Relaxed structures from a DFT study of interstitial Cu at the perfect 60° dislocation in Si (Fd-3m)

They can include metastable forms and reference structures, such as a clean host or a free molecule. Learned potentials proposed many of the starting structures, and made any amorphous part.

The defect in the dipole's cell (CuSi576, net moment 1 μB), relaxed in r2SCAN:
577
Lattice="18.2425 -18.9558 -1.0481 21.6862 18.9558 0.6063 0 0 15.3992" pbc="T T T"
Si 23.831 -0.399 -0.181
Si 25.964 0.47 -0.192
Si 17.626 -2.761 -0.063
Si 19.834 -16.199 0.006
Si 22.115 -15.396 0.019
Si 20.052 -6.72 0.049
Si 22.264 -5.923 0.048
Si 15.476 -3.597 0.004
Si 22.108 -3.557 -0.034
Si 24.318 -2.737 -0.015
Si 15.502 -15.434 0.064
Si 15.65 -13.083 0.132
Si 22.282 -13.029 0.069
Si 24.553 -12.267 0.11
Si 17.855 -12.248 0.086
Si 17.897 -9.889 0.104
Si 24.598 -9.873 0.107
Si 20.107 -9.082 0.08
Si 13.501 -6.832 0.142
Si 26.845 -6.651 0.122
Si 15.643 -5.95 0.084
Si 29.1 -3.307 0.147
Si 11.295 -3.177 0.14
Si 13.546 -9.15 0.171
Si 26.853 -9.076 0.167
Si 29.096 -5.763 0.19
Si 11.346 -9.879 0.338
Si 10.888 -0.929 0.327
Si 31.537 -2.641 0.359
Si 9.127 -6.139 0.479
Si 38.799 -0.429 0.511
Si 32.225 -0.334 0.476
Si 34.505 0.395 0.529
Si 6.91 -6.776 0.6
Si 9.139 -3.853 0.585
Si 34.969 2.728 0.725
Si 4.98 -2.74 0.753
Si 30.814 3.849 0.888
Si 33.037 6.77 0.875
Si 5.427 -0.405 0.966
Si 7.703 0.313 1.035
Si 1.144 0.417 0.97
Si 30.819 6.135 0.994
Si 8.4 2.621 1.131
Si 28.599 9.874 1.134
Si 29.056 0.929 1.198
Si 28.649 3.187 1.301
Si 10.841 3.289 1.339
Si 10.843 5.742 1.294
Si 26.439 6.826 1.317
Si 13.088 9.057 1.313
Si 26.4 9.145 1.298
Si 24.296 13.073 1.344
Si 17.676 5.912 1.429
Si 24.291 5.958 1.383
Si 13.095 6.632 1.358
Si 19.887 6.711 1.425
Si 19.835 9.073 1.397
Si 15.342 9.857 1.372
Si 22.045 9.882 1.37
Si 22.09 12.241 1.391
Si 15.39 12.25 1.372
Si 17.66 13.016 1.411
Si 24.446 15.425 1.415
Si 15.621 2.724 1.492
Si 22.303 2.753 1.534
Si 17.829 3.547 1.51
Si 24.444 3.61 1.451
Si 17.828 15.382 1.461
Si 20.109 16.188 1.473
Si 13.974 -0.458 1.672
Si 20.533 -0.414 1.724
Si 16.113 0.388 1.66
Si 22.708 0.41 1.725
Si 27.18 -0.301 1.767
Si 18.772 -15.395 1.943
Si 18.755 -3.568 1.879
Si 25.547 -3.499 1.943
Si 14.374 -2.808 1.924
Si 20.939 -2.761 1.867
Si 16.54 -16.241 1.968
Si 18.942 -13.037 2
Si 21.178 -12.233 1.995
Si 21.226 -9.866 2.004
Si 16.802 -9.097 2.034
Si 23.463 -9.078 2.022
Si 16.739 -6.744 2.01
Si 23.423 -6.698 1.984
Si 18.924 -5.927 1.966
Si 25.658 -5.885 2.023
Si 12.361 -3.906 2.045
Si 27.792 -2.617 2.014
Si 14.591 -12.262 2.064
Si 14.618 -9.925 2.092
Si 27.977 -9.924 2.11
Si 30.232 -6.627 2.136
Si 12.436 -6.188 2.12
Si 32.518 -5.889 2.246
Si 10.242 -9.16 2.302
Si 32.643 -3.504 2.286
Si 34.986 -2.767 2.348
Si 31.174 0.718 2.32
Si 10.23 -6.859 2.364
Si 35.517 -0.441 2.438
Si 5.861 -5.957 2.549
Si 8.119 -2.948 2.546
Si 37.779 0.38 2.455
Si 5.93 -3.629 2.646
Si 33.984 3.613 2.667
Si 10.842 -0.897 2.773
Si 31.777 2.946 2.752
Si 34.07 5.944 2.77
Si 2.186 -0.394 2.897
Si 4.471 0.412 2.935
Si 8.563 -0.665 2.956
Si 4.958 2.747 2.992
Si 29.727 6.838 2.969
Si 29.701 9.141 3.031
Si 7.301 3.468 3.058
Si 7.424 5.858 3.091
Si 27.553 6.081 3.231
Si 9.711 6.598 3.196
Si 11.964 9.897 3.22
Si 25.308 9.939 3.22
Si 12.149 2.623 3.32
Si 27.631 3.753 3.315
Si 14.286 5.875 3.304
Si 16.52 6.689 3.342
Si 23.187 6.738 3.311
Si 16.481 9.068 3.307
Si 23.134 9.091 3.289
Si 18.718 9.858 3.322
Si 18.769 12.225 3.333
Si 25.34 12.267 3.255
Si 21.006 13.03 3.328
Si 25.533 2.831 3.396
Si 14.395 3.492 3.382
Si 21.17 3.562 3.439
Si 21.005 5.92 3.357
Si 21.181 15.39 3.388
Si 23.421 16.226 3.369
Si 12.688 0.304 3.499
Si 18.989 2.748 3.457
Si 17.22 -0.424 3.628
Si 19.383 0.402 3.621
Si 23.876 -0.418 3.686
Si 26.016 0.505 3.667
Si 15.487 -3.602 3.85
Si 22.105 -3.558 3.815
Si 17.634 -2.767 3.794
Si 24.325 -2.755 3.841
Si 19.835 -16.195 3.858
Si 15.487 -15.433 3.9
Si 22.112 -15.388 3.869
Si 22.281 -13.024 3.918
Si 17.853 -12.25 3.933
Si 20.107 -9.083 3.928
Si 20.051 -6.719 3.895
Si 15.642 -5.956 3.94
Si 22.264 -5.924 3.896
Si 11.217 -2.998 3.854
Cu 28.343 1.016 3.872
Si 15.645 -13.079 3.97
Si 24.551 -12.263 3.957
Si 17.895 -9.89 3.952
Si 24.598 -9.872 3.955
Si 26.852 -9.078 4.015
Si 13.514 -6.871 4.047
Si 26.843 -6.653 3.97
Si 29.094 -5.772 4.032
Si 29.094 -3.323 3.988
Si 13.551 -9.182 4.051
Si 11.345 -9.902 4.193
Si 31.515 -2.649 4.195
Si 32.097 -0.319 4.233
Si 9.135 -6.094 4.317
Si 34.433 0.405 4.329
Si 6.92 -6.751 4.442
Si 9.131 -3.795 4.41
Si 38.811 -0.435 4.367
Si 5.005 -2.742 4.62
Si 34.947 2.73 4.56
Si 33.032 6.745 4.732
Si 1.131 0.424 4.816
Si 30.835 3.799 4.75
Si 5.528 -0.417 4.857
Si 30.815 6.097 4.857
Si 7.873 0.292 4.973
Si 8.433 2.627 4.992
Si 28.601 9.896 4.98
Si 10.849 5.746 5.149
Si 26.426 6.864 5.126
Si 26.395 9.175 5.123
Si 10.856 3.296 5.198
Si 24.294 5.955 5.232
Si 13.098 6.633 5.209
Si 13.089 9.057 5.165
Si 19.835 9.072 5.249
Si 15.343 9.855 5.225
Si 22.045 9.882 5.224
Si 15.392 12.246 5.225
Si 22.092 12.242 5.245
Si 24.302 13.068 5.206
Si 15.611 2.724 5.34
Si 28.756 2.973 5.261
Si 24.433 3.601 5.319
Si 17.673 5.908 5.282
Si 19.885 6.708 5.28
Si 17.661 13.011 5.262
Si 17.831 15.374 5.313
Si 24.462 15.424 5.279
Si 20.108 16.185 5.322
Si 22.292 2.756 5.377
Si 17.825 3.54 5.363
Si 13.841 -0.504 5.495
Si 16.008 0.376 5.496
Si 20.542 -0.417 5.558
Si 22.703 0.413 5.56
Si 18.759 -3.572 5.733
Si 20.942 -2.763 5.72
Si 27.257 -0.365 5.683
Si 16.524 -16.236 5.811
Si 18.763 -15.399 5.792
Si 21.174 -12.237 5.846
Si 23.417 -6.707 5.836
Si 18.931 -5.93 5.817
Si 12.288 -3.739 5.808
Si 25.539 -3.52 5.801
Si 14.376 -2.812 5.762
Si 18.936 -13.04 5.85
Si 14.608 -12.277 5.921
Si 21.222 -9.87 5.855
Si 16.807 -9.096 5.885
Si 23.46 -9.085 5.872
Si 16.748 -6.742 5.861
Si 12.387 -6.064 5.936
Si 25.653 -5.9 5.876
Si 27.795 -2.676 5.867
Si 14.635 -9.951 5.953
Si 27.978 -9.919 5.96
Si 30.232 -6.62 5.987
Si 10.244 -9.147 6.142
Si 32.517 -5.877 6.091
Si 32.644 -3.487 6.129
Si 10.22 -6.843 6.203
Si 34.986 -2.761 6.19
Si 31.408 0.653 6.237
Si 35.477 -0.428 6.255
Si 37.758 0.384 6.287
Si 5.878 -5.952 6.405
Si 8.18 -2.948 6.42
Si 29.129 0.848 6.402
Si 5.974 -3.621 6.511
Si 34.019 3.62 6.531
Si 31.827 2.944 6.627
Si 34.086 5.948 6.627
Si 2.165 -0.39 6.727
Si 4.431 0.425 6.745
Si 4.957 2.753 6.834
Si 29.718 6.848 6.81
Si 8.764 -0.723 6.914
Si 7.301 3.484 6.899
Si 7.423 5.869 6.937
Si 29.703 9.15 6.871
Si 27.519 6.147 7.032
Si 9.711 6.605 7.045
Si 27.572 3.853 7.093
Si 23.141 9.09 7.141
Si 11.964 9.902 7.07
Si 25.325 9.916 7.081
Si 25.357 12.254 7.112
Si 12.151 2.592 7.179
Si 25.549 2.79 7.234
Si 14.392 3.482 7.236
Si 14.283 5.867 7.157
Si 21.015 5.917 7.209
Si 16.516 6.685 7.194
Si 23.198 6.737 7.164
Si 16.479 9.064 7.158
Si 18.715 9.855 7.173
Si 18.766 12.222 7.185
Si 21.001 13.028 7.178
Si 21.172 15.387 7.236
Si 23.406 16.23 7.211
Si 18.994 2.747 7.309
Si 21.178 3.557 7.297
Si 17.218 -0.42 7.445
Si 12.75 0.277 7.424
Si 23.831 -0.409 7.513
Si 19.394 0.4 7.454
Si 25.968 0.451 7.501
Si 17.625 -2.762 7.638
Si 19.834 -16.198 7.707
Si 22.114 -15.396 7.72
Si 20.05 -6.722 7.749
Si 22.262 -5.926 7.748
Si 15.475 -3.598 7.705
Si 22.105 -3.562 7.666
Si 24.316 -2.745 7.688
Si 15.499 -15.434 7.763
Si 15.65 -13.083 7.832
Si 22.281 -13.03 7.769
Si 24.553 -12.267 7.81
Si 17.854 -12.249 7.786
Si 17.896 -9.89 7.804
Si 24.598 -9.874 7.807
Si 20.106 -9.084 7.78
Si 13.5 -6.833 7.842
Si 26.846 -6.653 7.823
Si 15.642 -5.951 7.784
Si 11.294 -3.178 7.84
Si 13.546 -9.152 7.871
Si 26.853 -9.078 7.867
Si 29.098 -5.769 7.889
Si 29.105 -3.317 7.851
Si 11.346 -9.882 8.038
Si 10.888 -0.93 8.028
Si 31.542 -2.637 8.054
Si 9.126 -6.141 8.178
Si 38.798 -0.428 8.213
Si 32.244 -0.33 8.167
Si 34.518 0.395 8.221
Si 6.91 -6.78 8.299
Si 9.139 -3.855 8.285
Si 34.966 2.729 8.426
Si 4.979 -2.74 8.453
Si 30.807 3.843 8.587
Si 33.037 6.768 8.576
Si 5.426 -0.405 8.667
Si 7.703 0.314 8.736
Si 1.142 0.418 8.672
Si 30.82 6.129 8.696
Si 8.4 2.621 8.831
Si 28.6 9.869 8.834
Si 29.064 0.906 8.877
Si 28.651 3.155 9.005
Si 10.841 3.289 9.039
Si 10.843 5.742 8.994
Si 26.45 6.803 9.014
Si 13.088 9.057 9.014
Si 26.404 9.127 8.992
Si 24.295 13.074 9.045
Si 17.677 5.911 9.13
Si 24.301 5.938 9.084
Si 13.094 6.632 9.058
Si 19.888 6.71 9.127
Si 19.835 9.073 9.097
Si 15.342 9.858 9.073
Si 22.045 9.882 9.071
Si 22.09 12.241 9.092
Si 15.389 12.251 9.073
Si 17.66 13.017 9.111
Si 24.446 15.426 9.115
Si 15.622 2.724 9.193
Si 22.312 2.746 9.233
Si 17.83 3.546 9.212
Si 24.461 3.585 9.164
Si 17.828 15.383 9.163
Si 20.108 16.189 9.174
Si 13.974 -0.459 9.372
Si 20.544 -0.414 9.423
Si 16.113 0.387 9.362
Si 22.724 0.405 9.431
Si 27.194 -0.302 9.45
Si 18.769 -15.396 9.643
Si 18.756 -3.568 9.579
Si 25.547 -3.502 9.645
Si 14.374 -2.809 9.624
Si 20.941 -2.761 9.569
Si 16.536 -16.241 9.667
Si 18.941 -13.037 9.7
Si 21.177 -12.233 9.695
Si 21.225 -9.867 9.704
Si 16.801 -9.098 9.734
Si 23.462 -9.079 9.721
Si 16.739 -6.744 9.71
Si 23.423 -6.7 9.685
Si 18.924 -5.928 9.666
Si 25.657 -5.886 9.723
Si 12.361 -3.907 9.744
Si 27.788 -2.617 9.704
Si 14.588 -12.264 9.765
Si 14.617 -9.927 9.792
Si 27.977 -9.923 9.811
Si 30.231 -6.626 9.839
Si 12.436 -6.189 9.82
Si 32.517 -5.884 9.945
Si 10.242 -9.162 10.001
Si 32.641 -3.499 9.987
Si 34.984 -2.765 10.048
Si 31.184 0.708 9.989
Si 10.23 -6.862 10.063
Si 35.508 -0.438 10.144
Si 5.861 -5.958 10.247
Si 8.119 -2.949 10.245
Si 37.773 0.381 10.157
Si 5.93 -3.63 10.345
Si 33.972 3.611 10.367
Si 10.842 -0.897 10.473
Si 31.765 2.937 10.456
Si 34.068 5.942 10.471
Si 2.184 -0.394 10.598
Si 4.47 0.413 10.635
Si 8.563 -0.666 10.656
Si 4.957 2.747 10.692
Si 29.725 6.83 10.67
Si 29.702 9.134 10.731
Si 7.301 3.469 10.758
Si 7.424 5.859 10.791
Si 27.559 6.05 10.928
Si 9.711 6.598 10.896
Si 11.963 9.898 10.921
Si 25.312 9.933 10.912
Si 12.149 2.624 11.02
Si 27.652 3.724 11.041
Si 14.286 5.875 11.004
Si 16.52 6.69 11.042
Si 23.193 6.731 11.008
Si 16.48 9.069 11.007
Si 23.138 9.085 10.987
Si 18.718 9.858 11.022
Si 18.768 12.226 11.034
Si 25.342 12.262 10.951
Si 21.006 13.032 11.027
Si 25.565 2.799 11.105
Si 14.395 3.493 11.082
Si 21.178 3.559 11.139
Si 21.01 5.917 11.056
Si 21.179 15.391 11.088
Si 23.42 16.226 11.069
Si 12.687 0.304 11.199
Si 18.995 2.747 11.157
Si 17.225 -0.424 11.328
Si 19.39 0.401 11.32
Si 23.931 -0.393 11.381
Si 26.096 0.492 11.382
Si 15.487 -3.602 11.549
Si 22.111 -3.554 11.514
Si 17.635 -2.767 11.494
Si 24.327 -2.741 11.538
Si 19.833 -16.195 11.558
Si 15.482 -15.434 11.599
Si 22.111 -15.388 11.569
Si 22.28 -13.024 11.618
Si 17.852 -12.25 11.633
Si 20.106 -9.083 11.627
Si 20.052 -6.718 11.595
Si 15.642 -5.957 11.639
Si 22.266 -5.921 11.596
Si 11.217 -2.998 11.554
Si 15.643 -13.08 11.67
Si 24.551 -12.262 11.657
Si 17.895 -9.89 11.652
Si 24.598 -9.871 11.655
Si 26.852 -9.076 11.715
Si 13.513 -6.872 11.747
Si 26.842 -6.652 11.671
Si 29.091 -5.765 11.733
Si 29.085 -3.315 11.688
Si 13.549 -9.183 11.751
Si 11.343 -9.905 11.893
Si 31.506 -2.645 11.896
Si 32.067 -0.311 11.931
Si 9.136 -6.094 12.016
Si 34.411 0.406 12.033
Si 6.92 -6.751 12.141
Si 9.131 -3.795 12.11
Si 38.805 -0.433 12.069
Si 5.005 -2.742 12.318
Si 34.939 2.73 12.26
Si 33.026 6.741 12.433
Si 1.128 0.424 12.518
Si 30.815 3.784 12.463
Si 5.528 -0.417 12.556
Si 30.811 6.084 12.557
Si 7.873 0.292 12.673
Si 8.433 2.628 12.691
Si 28.602 9.895 12.678
Si 10.849 5.747 12.849
Si 26.429 6.862 12.816
Si 26.396 9.173 12.817
Si 10.856 3.297 12.898
Si 24.3 5.95 12.929
Si 13.098 6.634 12.909
Si 13.089 9.058 12.866
Si 19.836 9.071 12.947
Si 15.342 9.857 12.924
Si 22.046 9.882 12.919
Si 15.39 12.249 12.925
Si 22.092 12.242 12.942
Si 24.303 13.066 12.902
Si 15.612 2.724 13.039
Si 28.728 2.977 12.994
Si 24.449 3.596 13.014
Si 17.674 5.907 12.98
Si 19.887 6.707 12.977
Si 17.66 13.012 12.962
Si 17.829 15.376 13.014
Si 24.463 15.422 12.977
Si 20.106 16.186 13.023
Si 22.305 2.755 13.077
Si 17.827 3.54 13.06
Si 13.843 -0.503 13.194
Si 16.01 0.376 13.194
Si 22.72 0.413 13.248
Si 20.556 -0.414 13.256
Si 18.762 -3.571 13.432
Si 20.945 -2.76 13.418
Si 27.258 -0.322 13.388
Si 16.523 -16.236 13.509
Si 18.762 -15.399 13.492
Si 18.936 -13.039 13.549
Si 21.174 -12.236 13.546
Si 23.419 -6.703 13.535
Si 18.932 -5.928 13.516
Si 12.289 -3.737 13.507
Si 25.543 -3.509 13.497
Si 14.377 -2.811 13.461
Si 14.607 -12.277 13.62
Si 21.223 -9.869 13.554
Si 16.807 -9.095 13.585
Si 23.46 -9.082 13.572
Si 16.748 -6.741 13.56
Si 12.388 -6.063 13.636
Si 25.654 -5.891 13.575
Si 27.791 -2.643 13.567
Si 14.636 -9.951 13.652
Si 27.977 -9.918 13.66
Si 30.229 -6.616 13.686
Si 10.245 -9.143 13.841
Si 32.515 -5.875 13.792
Si 32.639 -3.485 13.828
Si 10.221 -6.84 13.903
Si 34.98 -2.76 13.891
Si 35.461 -0.426 13.956
Si 37.749 0.386 13.99
Si 31.383 0.656 13.955
Si 5.878 -5.952 14.103
Si 8.18 -2.948 14.119
Si 29.101 0.885 14.093
Si 5.974 -3.621 14.209
Si 34.019 3.621 14.233
Si 31.829 2.941 14.329
Si 34.085 5.948 14.327
Si 2.166 -0.391 14.426
Si 4.432 0.424 14.444
Si 4.957 2.752 14.533
Si 29.717 6.855 14.507
Si 8.764 -0.723 14.613
Si 7.301 3.484 14.598
Si 7.423 5.869 14.636
Si 29.705 9.155 14.57
Si 27.511 6.183 14.742
Si 9.711 6.606 14.744
Si 27.58 3.901 14.794
Si 23.14 9.094 14.837
Si 11.963 9.905 14.77
Si 25.326 9.917 14.776
Si 25.358 12.255 14.809
Si 12.151 2.592 14.878
Si 25.563 2.815 14.943
Si 14.392 3.482 14.934
Si 14.283 5.867 14.855
Si 21.015 5.918 14.907
Si 16.517 6.685 14.891
Si 23.196 6.742 14.855
Si 16.479 9.064 14.856
Si 18.716 9.855 14.871
Si 18.766 12.222 14.883
Si 21.002 13.027 14.876
Si 21.173 15.386 14.935
Si 23.407 16.228 14.91
Si 18.994 2.748 15.006
Si 21.178 3.557 14.99
Si 17.219 -0.419 15.143
Si 12.751 0.278 15.123
Si 19.396 0.401 15.149
